Relaxed surfaces of N2ZnBe2 (Cmc21)

Miller indices refer to the conventional cell with roughly a = 9.7 Å, b = 5.3 Å, c = 4.7 Å. A slab's termination, or an adsorbate's site, needn't be the most stable one. Unless it was free, the lattice is the bulk crystal's, which may come from another functional.

A (110) slab (12 Be, 12 N and 6 Zn atoms), relaxed in r2SCAN:
30
Lattice="4.7681 0 0 0 5.5535 0 0 0 26.0428" pbc="T T F"
N 4.63 1.288 7.193
Zn 4.689 5.137 7.628
Be 0.956 2.16 7.861
Be 3.743 2.319 7.995
N 0.065 3.557 8.564
N 2.316 2.216 8.707
Be 1.584 3.517 9.32
Zn 2.417 0.598 9.486
Be 4.026 3.81 10.022
N 2.525 4.513 10.221
N 0.151 3.519 11.4
Be 1.689 4.146 11.598
Zn 0.089 1.842 12.095
Be 4.076 4.543 12.423
N 0.158 0.286 13.021
N 2.542 4.263 13.021
Be 1.692 0.006 13.62
Zn 2.473 2.707 13.948
Be 4.073 0.403 14.445
N 2.535 1.03 14.643
N 0.141 0.036 15.822
Be 1.642 0.739 16.021
Zn 0.033 3.951 16.557
Be 3.968 1.032 16.723
N 4.7 2.333 17.336
N 2.449 0.992 17.479
Be 1.359 2.23 18.048
Be 3.34 2.389 18.181
Zn 2.305 4.966 18.414
N 2.246 3.261 18.85

A (010) slab (20 Be, 20 N and 10 Zn atoms), relaxed in r2SCAN:
50
Lattice="4.7681 0 0 0 9.9048 0 0 0 25.9417" pbc="T T F"
Zn 4.648 0 6.853
N 4.677 1.758 7.222
N 4.677 8.147 7.222
Be 1.042 2.161 8.162
Be 1.042 7.744 8.162
Be 3.802 2.26 8.421
Be 3.802 7.645 8.421
Zn 2.404 0 8.88
N 2.364 1.818 9.004
N 2.364 8.087 9.004
Zn 0.03 4.952 9.411
N 0.101 3.137 9.552
N 0.101 6.768 9.552
Be 1.627 2.696 10.144
Be 1.627 7.209 10.144
Be 4.052 2.666 10.945
Be 4.052 7.239 10.945
N 2.536 3.167 11.43
N 2.536 6.737 11.43
Zn 2.468 4.952 11.574
Zn 0.091 0 11.911
N 0.156 1.799 12.062
N 0.156 8.106 12.062
Be 1.688 2.27 12.525
Be 1.688 7.635 12.525
Be 4.072 2.27 13.417
Be 4.072 7.635 13.417
N 2.54 1.799 13.879
N 2.54 8.106 13.879
Zn 2.475 0 14.031
Zn 0.084 4.952 14.368
N 0.152 3.167 14.512
N 0.152 6.737 14.512
Be 1.668 2.666 14.997
Be 1.668 7.239 14.997
Be 4.011 2.696 15.798
Be 4.011 7.209 15.798
N 2.485 3.137 16.39
N 2.485 6.768 16.39
Zn 2.414 4.952 16.531
N 4.748 1.818 16.937
N 4.748 8.087 16.937
Zn 0.02 0 17.061
Be 1.418 2.26 17.521
Be 1.418 7.645 17.521
Be 3.427 2.161 17.779
Be 3.427 7.744 17.779
N 2.293 1.758 18.72
N 2.293 8.147 18.72
Zn 2.264 0 19.089
